Relaxed point defects in MoO3 (Pnma)

Each is one defect in a periodic cell, named by the atoms that it adds and removes. Nearby atoms may have rearranged, and its site needn't be the most stable one. Unless it was free, the lattice is the bulk crystal's, which may come from another functional.

O in place of one Mo atom (Mo31O97, charge -4, atomic moments summing to 1.8 μB), loosely relaxed in r2SCAN+rVV10:
128
Lattice="0 7.3546 -7.813 0 -7.3546 -7.813 -13.7665 0 0" pbc="T T T"
Mo -5.414 0.915 -13.93
O -3.755 0.914 -13.85
O -1.207 -0.933 -13.761
O -5.974 -0.922 -13.692
O -12.617 0.915 -13.573
O -7.886 0.917 -13.641
O -9.952 -1.12 -13.476
Mo -8.308 -0.95 -13.354
Mo -1.43 -0.915 -12.048
Mo -1.43 2.749 -12.048
O -3.098 -0.885 -11.891
O -3.099 2.721 -11.889
O -5.659 -2.769 -11.782
O -0.948 -2.761 -11.755
O -12.844 -0.946 -11.752
O -5.648 0.919 -11.8
O -0.888 0.916 -11.771
O -10.585 0.919 -11.729
O -12.844 2.777 -11.75
O -8.058 -0.945 -11.628
Mo -12.253 0.916 -11.583
O -8.054 2.78 -11.627
Mo -12.311 -2.772 -11.469
O -10.638 -2.814 -11.542
Mo -5.412 -2.762 -10.02
Mo -5.427 0.916 -10.031
Mo -5.412 4.594 -10.02
O -1.206 -4.563 -9.882
O -3.754 -2.747 -9.923
O -1.253 -0.899 -9.891
O -3.77 0.915 -9.913
O -1.256 2.733 -9.893
O -3.753 4.58 -9.923
O -5.975 -4.598 -9.775
O -12.593 -2.724 -9.756
O -5.982 -0.925 -9.792
O -12.492 0.914 -9.822
O -7.801 0.916 -9.775
O -5.982 2.757 -9.784
O -12.596 4.557 -9.76
O -7.832 -2.773 -9.747
O -9.98 -0.9 -9.658
O -9.979 2.73 -9.661
O -7.834 4.606 -9.744
O -9.986 -4.697 -9.604
Mo -8.328 -0.924 -9.472
Mo -8.328 2.755 -9.471
Mo -8.335 -4.613 -9.45
Mo -1.463 -0.909 -8.159
Mo -1.467 2.739 -8.161
Mo -1.359 -4.614 -8.149
Mo -1.361 6.445 -8.149
O -3.129 -0.892 -7.962
O -3.132 2.721 -7.964
O -5.683 -6.441 -7.875
O -1.113 -6.439 -7.863
O -3.024 -4.461 -7.92
O -13.023 -4.408 -7.853
O -5.618 -2.753 -7.88
O -12.898 -0.888 -7.886
O -5.64 0.912 -7.885
O -12.9 2.721 -7.893
O -5.619 4.591 -7.88
O -13.029 6.236 -7.853
O -3.027 6.295 -7.919
O -10.707 -2.825 -7.772
O -0.975 -2.672 -7.802
O -0.929 0.917 -7.837
O -0.979 4.502 -7.806
O -10.711 4.659 -7.778
O -8.106 -4.614 -7.719
O -8.103 -0.914 -7.743
O -10.657 0.918 -7.724
O -8.105 2.747 -7.742
O -8.102 6.447 -7.719
Mo -12.331 0.917 -7.591
Mo -12.382 -2.783 -7.534
Mo -12.384 4.613 -7.536
O -11.867 -6.451 -7.014
O -10.592 -6.441 -6.93
Mo -5.415 -2.755 -6.112
Mo -5.41 0.916 -6.123
Mo -5.415 4.587 -6.112
O -3.753 0.917 -5.988
O -5.975 -4.601 -5.886
O -1.207 -4.591 -5.947
O -7.749 -2.743 -5.867
O -3.761 -2.73 -5.949
O -5.975 -0.911 -5.874
O -1.253 -0.872 -5.944
O -12.563 0.918 -5.866
O -7.815 0.915 -5.855
O -5.977 2.743 -5.882
O -1.253 2.712 -5.944
O -7.751 4.575 -5.866
O -3.761 4.561 -5.949
O -12.539 -2.699 -5.769
O -9.972 -0.969 -5.756
O -9.973 2.797 -5.753
O -12.538 4.523 -5.77
O -9.951 -4.402 -5.661
Mo -8.323 -0.923 -5.558
Mo -8.324 2.754 -5.559
Mo -8.307 -4.571 -5.54
Mo -1.44 -0.915 -4.22
Mo -1.44 2.751 -4.22
O -5.659 -2.76 -3.968
O -3.103 -0.891 -4.023
O -5.621 0.92 -3.963
O -3.103 2.728 -4.023
O -0.95 -2.759 -3.944
O -12.891 -0.922 -3.929
O -10.643 0.918 -3.852
O -0.916 0.918 -3.891
O -12.891 2.755 -3.923
O -8.121 -0.924 -3.826
O -8.118 2.756 -3.827
Mo -12.312 -2.749 -3.659
O -10.639 -2.707 -3.731
Mo -12.315 0.916 -3.608
Mo -5.417 0.916 -2.197
O -1.207 -0.955 -2.069
O -5.976 -0.925 -1.969
O -7.777 0.917 -1.952
O -3.762 0.915 -2.024
O -12.469 0.912 -1.936
O -9.985 -0.82 -1.785
Mo -8.335 -0.909 -1.635

O in place of one Mo atom (Mo31O97, charge -1, atomic moments summing to 0.8 μB), loosely relaxed in r2SCAN+rVV10:
128
Lattice="0 7.3546 -7.813 0 -7.3546 -7.813 -13.7665 0 0" pbc="T T T"
Mo -5.429 0.92 -13.981
O -3.771 0.918 -13.87
O -1.208 -0.928 -13.771
O -5.96 -0.918 -13.668
O -12.653 0.919 -13.739
O -7.846 0.92 -13.649
O -9.969 -1.038 -13.506
Mo -8.312 -0.937 -13.354
Mo -1.445 -0.918 -12.051
Mo -1.444 2.757 -12.05
O -3.107 -0.878 -11.902
O -3.107 2.719 -11.897
O -5.68 -2.762 -11.795
O -12.815 -0.899 -11.796
O -5.668 0.924 -11.807
O -0.845 0.918 -11.787
O -12.815 2.736 -11.788
O -0.933 -2.746 -11.748
O -10.646 0.915 -11.671
O -8.083 -0.939 -11.629
O -8.08 2.78 -11.629
Mo -12.3 -2.761 -11.462
O -10.636 -2.786 -11.54
Mo -12.3 0.917 -11.425
Mo -5.43 -2.756 -10.072
Mo -5.445 0.92 -10.077
Mo -5.431 4.596 -10.071
O -1.197 -4.551 -9.872
O -3.772 -2.737 -9.946
O -1.235 -0.88 -9.888
O -3.789 0.919 -9.924
O -1.235 2.718 -9.889
O -3.773 4.576 -9.946
O -5.952 -4.593 -9.756
O -5.973 -0.92 -9.768
O -7.795 0.92 -9.772
O -5.973 2.76 -9.76
O -7.822 -2.764 -9.744
O -12.59 -2.677 -9.742
O -12.491 0.914 -9.711
O -12.591 4.517 -9.743
O -7.824 4.604 -9.742
O -9.984 -4.678 -9.592
O -9.987 -0.89 -9.63
O -9.987 2.726 -9.631
Mo -8.333 -0.918 -9.454
Mo -8.333 2.757 -9.453
Mo -8.33 -4.606 -9.449
Mo -1.469 -0.906 -8.155
Mo -1.47 2.742 -8.156
Mo -1.403 -4.609 -8.14
Mo -1.405 6.444 -8.14
O -3.067 -4.482 -7.959
O -3.131 -0.9 -7.974
O -3.132 2.736 -7.976
O -3.069 6.319 -7.96
O -5.697 -6.439 -7.889
O -1.117 -6.437 -7.868
O -12.962 -4.425 -7.87
O -5.637 -2.75 -7.892
O -5.665 0.915 -7.891
O -5.638 4.596 -7.892
O -12.963 6.261 -7.87
O -10.689 -2.805 -7.75
O -0.962 -2.685 -7.812
O -12.879 -0.887 -7.83
O -0.921 0.919 -7.815
O -12.88 2.723 -7.834
O -0.961 4.52 -7.815
O -10.688 4.643 -7.758
O -8.094 -4.618 -7.72
O -8.105 -0.909 -7.728
O -8.106 2.749 -7.727
O -8.089 6.459 -7.72
O -10.667 0.921 -7.646
Mo -12.357 -2.772 -7.543
Mo -12.333 0.918 -7.493
Mo -12.355 4.606 -7.546
O -11.973 -6.437 -7.054
O -10.734 -6.436 -6.989
Mo -5.429 -2.75 -6.163
Mo -5.43 0.919 -6.166
Mo -5.43 4.591 -6.162
O -1.209 -4.591 -5.956
O -3.777 -2.736 -5.972
O -3.774 0.919 -6.006
O -3.777 4.576 -5.973
O -5.96 -4.597 -5.862
O -7.764 -2.751 -5.868
O -5.965 -0.914 -5.85
O -1.247 -0.881 -5.931
O -1.246 2.727 -5.931
O -5.965 2.753 -5.858
O -7.764 4.59 -5.868
O -12.551 -2.735 -5.764
O -12.574 0.923 -5.775
O -7.812 0.919 -5.844
O -12.549 4.568 -5.767
O -9.969 -4.478 -5.686
O -9.984 -0.961 -5.728
O -9.984 2.797 -5.728
Mo -8.312 -4.579 -5.54
Mo -8.332 -0.92 -5.547
Mo -8.331 2.759 -5.548
Mo -1.451 -0.911 -4.209
Mo -1.451 2.752 -4.209
O -5.681 -2.761 -3.982
O -3.111 -0.893 -4.033
O -5.639 0.923 -3.978
O -3.111 2.736 -4.035
O -0.935 -2.769 -3.937
O -12.844 -0.94 -3.904
O -0.907 0.92 -3.879
O -12.842 2.779 -3.901
O -8.113 -0.929 -3.818
O -10.621 0.917 -3.796
O -8.11 2.769 -3.82
Mo -12.302 -2.756 -3.651
O -10.637 -2.729 -3.729
Mo -12.287 0.919 -3.587
Mo -5.427 0.92 -2.249
O -1.197 -0.963 -2.059
O -3.773 0.917 -2.053
O -5.954 -0.922 -1.95
O -7.769 0.92 -1.961
O -12.483 0.914 -1.912
O -9.984 -0.829 -1.771
Mo -8.33 -0.908 -1.635

O in place of one Mo atom (Mo31O97, charge -3, atomic moments summing to 0.9 μB), loosely relaxed in r2SCAN+rVV10:
128
Lattice="0 7.3546 -7.813 0 -7.3546 -7.813 -13.7665 0 0" pbc="T T T"
Mo -5.422 0.92 -13.975
O -3.768 0.919 -13.865
O -1.214 -0.934 -13.762
O -5.942 -0.918 -13.659
O -12.593 0.92 -13.572
O -7.858 0.921 -13.634
O -9.951 -1.114 -13.459
Mo -8.309 -0.947 -13.346
Mo -1.433 -0.914 -12.05
Mo -1.434 2.752 -12.05
O -3.106 -0.881 -11.894
O -3.106 2.722 -11.891
O -5.676 -2.764 -11.787
O -0.959 -2.759 -11.754
O -12.854 -0.948 -11.755
O -5.666 0.924 -11.803
O -0.894 0.918 -11.778
O -12.856 2.782 -11.752
O -10.586 0.92 -11.719
O -8.048 -0.944 -11.618
Mo -12.257 0.918 -11.579
O -8.048 2.786 -11.619
Mo -12.319 -2.771 -11.463
O -10.642 -2.815 -11.535
Mo -5.419 -2.757 -10.065
Mo -5.436 0.921 -10.074
Mo -5.42 4.598 -10.065
O -1.217 -4.561 -9.878
O -3.766 -2.742 -9.935
O -1.267 -0.895 -9.892
O -3.784 0.919 -9.923
O -1.268 2.731 -9.894
O -3.766 4.582 -9.935
O -5.955 -0.92 -9.759
O -12.498 0.917 -9.826
O -7.788 0.921 -9.775
O -5.955 2.761 -9.752
O -12.599 4.556 -9.754
O -5.944 -4.592 -9.745
O -7.815 -2.769 -9.744
O -12.598 -2.715 -9.75
O -7.816 4.61 -9.741
O -9.987 -4.694 -9.582
O -9.981 -0.901 -9.64
O -9.981 2.74 -9.641
Mo -8.333 -0.921 -9.464
Mo -8.333 2.761 -9.464
Mo -8.339 -4.609 -9.442
Mo -1.476 -0.906 -8.162
Mo -1.478 2.742 -8.164
Mo -1.366 -4.611 -8.147
Mo -1.367 6.448 -8.147
O -3.146 -0.884 -7.966
O -3.148 2.719 -7.967
O -5.703 -6.437 -7.88
O -1.114 -6.436 -7.863
O -3.038 -4.465 -7.92
O -13.029 -4.406 -7.85
O -5.633 -2.749 -7.886
O -12.913 -0.886 -7.884
O -5.658 0.916 -7.889
O -12.914 2.724 -7.891
O -5.633 4.595 -7.886
O -3.039 6.304 -7.92
O -10.712 -2.822 -7.76
O -0.993 -2.667 -7.8
O -0.94 0.919 -7.834
O -0.995 4.503 -7.806
O -10.714 4.662 -7.767
O -13.032 6.239 -7.848
O -8.091 -4.611 -7.712
O -8.096 -0.909 -7.736
O -10.665 0.921 -7.724
O -8.098 2.75 -7.734
O -8.088 6.453 -7.711
Mo -12.342 0.919 -7.585
Mo -12.389 -2.778 -7.53
Mo -12.389 4.612 -7.531
O -11.878 -6.443 -6.998
O -10.6 -6.446 -6.928
Mo -5.42 -2.749 -6.157
Mo -5.418 0.92 -6.164
Mo -5.42 4.591 -6.157
O -3.772 -2.726 -5.96
O -3.767 0.921 -5.998
O -3.772 4.566 -5.96
O -5.943 -4.595 -5.852
O -1.215 -4.587 -5.948
O -7.74 -2.74 -5.868
O -1.266 -0.867 -5.941
O -12.564 0.921 -5.865
O -7.796 0.919 -5.852
O -1.264 2.711 -5.941
O -7.739 4.58 -5.866
O -12.546 -2.691 -5.768
O -5.95 -0.91 -5.843
O -5.95 2.75 -5.849
O -12.541 4.519 -5.768
O -9.974 -0.958 -5.741
O -9.974 2.793 -5.738
O -9.952 -4.408 -5.647
Mo -8.328 -0.919 -5.551
Mo -8.328 2.758 -5.552
Mo -8.31 -4.568 -5.533
Mo -1.448 -0.912 -4.22
Mo -1.447 2.753 -4.22
O -5.676 -2.756 -3.974
O -3.116 -0.888 -4.023
O -5.634 0.923 -3.969
O -3.115 2.731 -4.024
O -0.961 -2.756 -3.944
O -12.904 -0.919 -3.922
O -0.925 0.92 -3.886
O -12.902 2.755 -3.915
O -8.113 -0.922 -3.818
O -10.647 0.917 -3.837
O -8.11 2.761 -3.819
Mo -12.32 -2.747 -3.654
O -10.644 -2.703 -3.728
Mo -12.321 0.917 -3.601
Mo -5.422 0.921 -2.241
O -1.218 -0.953 -2.066
O -7.763 0.921 -1.952
O -3.773 0.919 -2.035
O -5.946 -0.921 -1.938
O -12.48 0.913 -1.932
O -9.986 -0.817 -1.765
Mo -8.339 -0.904 -1.628

Mo in place of one O atom (Mo33O95, charge +2, atomic moments summing to 1.8 μB), loosely relaxed in r2SCAN+rVV10:
128
Lattice="0 7.3546 -7.813 0 -7.3546 -7.813 -13.7665 0 0" pbc="T T T"
O -1.228 -0.919 -13.72
O -3.631 0.975 -13.683
O -5.887 -0.902 -13.602
O -12.507 0.914 -13.609
O -9.988 -0.81 -13.54
Mo -8.343 -0.933 -13.422
Mo -5.244 0.828 -13.315
Mo -1.447 -0.921 -11.999
Mo -1.433 2.759 -11.995
O -5.627 -2.742 -11.751
O -3.113 -0.912 -11.825
O -3.089 2.747 -11.778
O -0.907 -2.755 -11.698
O -12.866 -0.915 -11.718
O -8.036 -0.779 -11.654
O -0.907 0.917 -11.701
O -12.852 2.759 -11.724
O -10.667 -2.722 -11.646
O -10.67 0.93 -11.568
O -5.499 0.944 -11.593
O -8.197 2.685 -11.611
Mo -12.326 -2.751 -11.431
Mo -12.333 0.92 -11.411
Mo -8.419 -4.506 -9.96
Mo -5.413 -2.762 -10.007
Mo -5.427 4.569 -10.015
O -3.776 4.601 -9.919
O -5.956 -4.623 -9.805
O -1.2 -4.602 -9.827
O -10.063 -4.515 -9.805
O -3.768 -2.755 -9.819
O -7.844 -2.743 -9.798
O -1.258 -0.923 -9.812
O -1.207 2.76 -9.812
O -12.517 -2.756 -9.705
O -10.022 -0.9 -9.726
O -5.957 -0.922 -9.708
O -12.561 0.921 -9.69
O -5.949 2.742 -9.693
O -12.521 4.594 -9.694
O -7.839 4.616 -9.709
Mo -8.376 -0.878 -9.632
O -7.824 0.933 -9.646
O -3.714 0.893 -9.641
Mo -8.413 2.737 -9.606
O -10.06 2.757 -9.625
Mo -5.36 0.91 -9.53
Mo -1.433 -4.604 -8.104
Mo -1.438 -0.932 -8.083
Mo -1.434 2.763 -8.091
Mo -1.439 6.437 -8.1
O -3.093 -4.619 -7.95
O -5.618 -6.404 -7.868
O -3.095 2.783 -7.917
O -5.65 4.637 -7.856
O -3.098 6.443 -7.912
O -0.892 -6.437 -7.792
O -12.836 -4.599 -7.815
O -8.229 -4.602 -7.776
O -5.788 -2.869 -7.833
O -0.89 -2.769 -7.798
O -3.091 -0.978 -7.848
O -12.859 -0.922 -7.819
O -8.179 -0.946 -7.759
O -0.916 0.917 -7.789
O -12.847 2.76 -7.808
O -8.127 2.787 -7.754
O -0.901 4.604 -7.795
O -12.845 6.439 -7.823
O -10.641 -6.425 -7.727
O -10.656 -2.743 -7.701
O -10.671 0.909 -7.708
O -5.657 0.895 -7.739
O -10.655 4.62 -7.665
O -8.042 6.723 -7.643
Mo -12.305 -6.435 -7.519
Mo -7.386 -6.219 -7.468
Mo -12.317 -2.759 -7.515
Mo -12.332 0.918 -7.514
Mo -12.318 4.604 -7.51
Mo -5.558 -2.812 -6.089
Mo -5.383 4.553 -6.114
O -6.306 -4.944 -5.961
O -3.734 4.552 -5.978
O -1.244 -4.591 -5.909
O -3.917 -2.975 -5.95
O -5.923 -0.987 -5.853
Mo -8.422 -0.879 -5.905
O -1.185 -0.931 -5.912
O -7.809 0.916 -5.853
O -3.709 0.911 -5.889
Mo -8.372 2.757 -5.903
O -5.937 2.757 -5.853
O -1.222 2.761 -5.911
O -12.525 -2.756 -5.79
O -7.889 -2.74 -5.77
O -10.065 -0.879 -5.794
O -12.534 0.915 -5.788
Mo -5.354 0.894 -5.847
O -10.018 2.76 -5.813
O -12.557 4.604 -5.79
O -7.808 4.619 -5.838
O -10.158 -4.614 -5.739
Mo -8.516 -4.51 -5.56
Mo -1.437 -0.929 -4.194
Mo -1.437 2.757 -4.187
O -3.102 -0.961 -4.059
O -5.75 -2.897 -3.95
O -3.097 2.762 -4.002
O -0.894 -2.759 -3.882
O -12.845 -0.922 -3.904
O -5.645 0.901 -3.929
O -0.913 0.914 -3.893
O -8.125 2.705 -3.897
O -12.846 2.757 -3.914
O -10.653 -2.752 -3.79
O -8.167 -0.831 -3.848
O -10.657 0.91 -3.783
Mo -12.318 -2.757 -3.605
Mo -12.32 0.919 -3.609
Mo -8.352 -0.962 -2.091
Mo -5.313 0.911 -2.146
O -3.667 0.89 -2.081
O -5.965 -0.91 -1.997
O -1.234 -0.919 -2.013
O -12.537 0.92 -1.887
O -9.988 -0.959 -1.848
O -7.822 0.962 -1.701

Mo in place of one O atom (Mo33O95, charge +4, atomic moments summing to 1.9 μB), loosely relaxed in r2SCAN+rVV10:
128
Lattice="0 7.3546 -7.813 0 -7.3546 -7.813 -13.7665 0 0" pbc="T T T"
Mo -5.332 0.918 -13.922
O -9.621 -0.441 -13.817
O -1.361 -0.937 -13.733
O -3.679 0.92 -13.729
O -5.939 -0.953 -13.613
Mo -8.038 -0.937 -13.274
O -7.436 0.918 -13.347
Mo -1.522 -0.941 -11.997
Mo -1.522 2.781 -11.997
O -12.947 -0.885 -11.765
O -3.17 -0.898 -11.776
O -10.889 0.917 -11.832
O -0.899 0.919 -11.777
O -12.945 2.723 -11.762
O -3.17 2.738 -11.776
O -0.988 -2.762 -11.688
O -5.673 -2.747 -11.728
O -5.514 0.918 -11.699
O -10.709 -2.726 -11.565
O -8.168 -1.048 -11.547
O -8.167 2.883 -11.548
Mo -12.373 -2.756 -11.422
Mo -12.485 0.919 -11.355
Mo -5.383 -2.714 -10.007
Mo -5.394 0.918 -9.973
Mo -5.384 4.551 -10.006
O -3.732 -2.724 -9.896
O -3.732 4.563 -9.897
Mo -8.157 -4.609 -9.848
O -1.352 -4.583 -9.773
O -1.247 -0.876 -9.815
O -1.247 2.712 -9.816
O -5.975 -4.581 -9.739
O -12.619 -2.756 -9.687
O -5.988 -0.922 -9.706
O -7.841 0.918 -9.705
O -3.751 0.916 -9.748
O -5.987 2.758 -9.707
O -12.619 4.596 -9.687
O -10.026 -0.882 -9.576
O -12.468 0.917 -9.622
O -10.026 2.721 -9.573
O -7.863 -2.799 -9.533
Mo -8.377 -0.908 -9.468
Mo -8.376 2.745 -9.469
O -7.862 4.636 -9.535
O -9.748 -5.169 -9.344
Mo -12.78 -6.437 -8.113
Mo -1.627 -4.514 -8.059
Mo -1.505 -0.886 -8.092
Mo -1.506 2.723 -8.092
Mo -1.627 6.352 -8.06
O -3.284 -4.511 -7.902
O -3.16 -0.899 -7.938
O -3.161 2.736 -7.94
O -3.284 6.349 -7.902
O -5.546 -6.435 -7.824
O -1.048 -6.436 -7.791
O -7.938 -5.052 -7.752
O -5.597 -2.73 -7.826
O -1.006 -2.726 -7.778
O -12.83 -0.936 -7.771
O -5.739 0.92 -7.809
O -0.914 0.919 -7.777
O -12.831 2.773 -7.771
O -5.597 4.566 -7.826
O -1.006 4.564 -7.78
O -7.939 6.889 -7.752
Mo -9.202 -6.436 -7.65
O -13.089 -4.626 -7.745
O -10.745 -2.929 -7.691
O -8.132 -0.848 -7.662
O -8.132 2.687 -7.661
O -10.746 4.764 -7.692
O -13.089 6.462 -7.747
Mo -12.275 0.918 -7.639
O -10.62 0.919 -7.63
Mo -12.397 -2.769 -7.509
Mo -12.398 4.605 -7.509
O -11.179 -6.437 -7.446
Mo -5.37 -2.686 -6.101
Mo -5.393 0.919 -6.103
Mo -5.371 4.523 -6.102
O -9.62 -5.082 -6.001
O -3.738 0.92 -6.049
O -1.361 -4.581 -5.92
O -7.802 -2.804 -5.877
O -3.723 -2.688 -5.916
O -1.271 -0.896 -5.897
O -1.271 2.736 -5.898
O -3.724 4.523 -5.918
O -7.8 4.64 -5.877
O -5.939 -4.565 -5.801
O -12.595 -2.787 -5.773
O -10.072 -0.963 -5.784
Mo -8.424 -0.913 -5.786
O -5.981 -0.901 -5.775
O -12.588 0.919 -5.824
O -5.982 2.738 -5.774
O -10.072 2.798 -5.782
Mo -8.423 2.75 -5.785
O -12.595 4.622 -5.774
O -7.937 0.919 -5.658
Mo -8.037 -4.582 -5.462
Mo -1.51 -0.904 -4.177
Mo -1.51 2.744 -4.177
O -3.166 -0.867 -4.015
Mo -12.321 0.919 -4.016
O -3.166 2.707 -4.016
O -5.674 -2.767 -3.915
O -0.988 -2.753 -3.875
O -12.87 -0.939 -3.89
O -10.67 0.919 -3.884
O -5.485 0.919 -3.941
O -0.927 0.92 -3.859
O -12.869 2.776 -3.888
O -10.708 -2.79 -3.751
O -8.246 -1.074 -3.805
O -8.247 2.911 -3.803
Mo -12.372 -2.761 -3.609
O -7.539 0.919 -2.207
Mo -5.334 0.919 -2.217
Mo -8.158 -0.908 -2.036
O -1.351 -0.931 -1.961
O -12.588 0.919 -1.995
O -3.688 0.919 -1.974
O -5.975 -0.936 -1.926
O -9.749 -0.349 -1.535

Mo in place of one O atom (Mo33O95, charge +6), loosely relaxed in r2SCAN+rVV10:
128
Lattice="0 7.3546 -7.813 0 -7.3546 -7.813 -13.7665 0 0" pbc="T T T"
Mo -5.355 0.94 -13.922
O -1.326 -0.937 -13.744
O -3.706 0.961 -13.738
O -5.95 -0.938 -13.569
O -9.613 -0.51 -13.629
O -7.605 0.919 -13.609
Mo -7.953 -1.053 -13.186
Mo -1.519 -0.941 -12.01
Mo -1.521 2.778 -12.009
O -5.617 -2.744 -11.751
O -12.933 -0.884 -11.81
O -3.169 -0.907 -11.826
O -10.868 0.892 -11.77
O -0.901 0.92 -11.783
O -12.908 2.718 -11.805
O -3.166 2.759 -11.794
O -0.949 -2.767 -11.693
O -5.682 0.962 -11.728
O -10.719 -2.608 -11.647
O -8.041 -1.057 -11.481
O -8.144 2.834 -11.474
Mo -12.365 -2.725 -11.413
Mo -12.48 0.912 -11.364
Mo -8.316 -4.559 -9.972
Mo -5.339 -2.715 -10.016
Mo -5.438 0.927 -9.995
Mo -5.411 4.563 -9.989
O -9.975 -4.599 -9.906
O -3.69 -2.659 -9.892
O -3.789 0.923 -9.857
O -3.761 4.59 -9.893
O -1.306 -4.59 -9.776
O -1.239 -0.878 -9.826
O -1.228 2.713 -9.827
O -5.811 -4.56 -9.723
O -12.557 -2.739 -9.687
O -5.992 -0.913 -9.716
O -6.013 2.779 -9.665
O -12.597 4.582 -9.683
O -9.983 -0.932 -9.588
O -12.505 0.908 -9.63
O -7.856 0.914 -9.648
O -7.79 -2.82 -9.524
O -10.051 2.714 -9.535
O -7.969 4.672 -9.545
Mo -8.337 -0.929 -9.41
Mo -8.399 2.746 -9.429
Mo -12.743 -6.429 -8.101
Mo -1.611 -4.511 -8.065
Mo -1.507 -0.886 -8.102
Mo -1.512 2.717 -8.106
Mo -1.602 6.35 -8.064
O -3.158 -0.885 -7.954
O -3.166 2.712 -7.977
O -8.375 -5.208 -7.914
O -3.266 -4.509 -7.94
O -3.255 6.356 -7.901
O -5.577 -6.44 -7.821
O -0.977 -6.434 -7.801
O -5.595 -2.711 -7.819
O -0.97 -2.727 -7.791
O -12.792 -0.908 -7.796
O -5.701 0.886 -7.818
O -0.896 0.919 -7.787
O -12.775 2.742 -7.8
O -5.61 4.632 -7.803
O -0.973 4.555 -7.789
O -13.001 -4.625 -7.743
Mo -12.283 0.919 -7.657
O -10.629 0.904 -7.654
O -10.734 4.821 -7.66
O -13.028 6.462 -7.74
O -7.923 6.717 -7.671
O -10.714 -2.936 -7.637
O -8.144 -0.9 -7.616
O -8.127 2.686 -7.647
Mo -12.364 -2.766 -7.488
Mo -12.383 4.617 -7.492
Mo -9.189 -6.69 -7.387
O -11.119 -6.463 -7.394
Mo -5.391 -2.692 -6.096
Mo -5.366 0.891 -6.109
Mo -5.309 4.505 -6.089
O -3.713 0.878 -6.044
O -3.66 4.498 -5.971
O -1.345 -4.586 -5.935
O -3.745 -2.71 -5.908
O -1.254 -0.899 -5.903
O -1.267 2.729 -5.901
O -7.836 4.596 -5.86
O -9.694 -5.099 -5.841
O -6.03 -4.569 -5.828
O -7.897 -2.816 -5.817
O -12.602 -2.737 -5.775
O -10.12 -0.945 -5.767
Mo -8.471 -0.927 -5.754
O -6.007 -0.918 -5.755
O -12.596 0.916 -5.83
Mo -8.432 2.69 -5.781
O -5.929 2.734 -5.831
O -12.614 4.564 -5.782
O -7.945 0.884 -5.678
O -10.082 2.755 -5.727
Mo -8.107 -4.57 -5.375
Mo -1.509 -0.91 -4.182
Mo -1.506 2.742 -4.177
O -3.161 -0.888 -4.031
Mo -12.339 0.911 -4.029
O -5.502 0.93 -3.955
O -3.158 2.711 -4.009
O -5.716 -2.777 -3.894
O -0.951 -2.757 -3.884
O -12.847 -0.914 -3.867
O -10.69 0.86 -3.884
O -0.904 0.917 -3.858
O -12.81 2.741 -3.867
O -8.023 2.903 -3.915
O -10.713 -2.828 -3.763
O -8.362 -1.005 -3.751
Mo -12.373 -2.789 -3.592
O -7.561 0.993 -2.171
Mo -5.337 0.978 -2.23
Mo -8.125 -0.857 -2.017
O -1.327 -0.938 -1.965
O -3.696 0.844 -1.985
O -12.51 0.907 -1.966
O -6.083 -0.913 -1.935
O -9.681 -0.1 -1.338
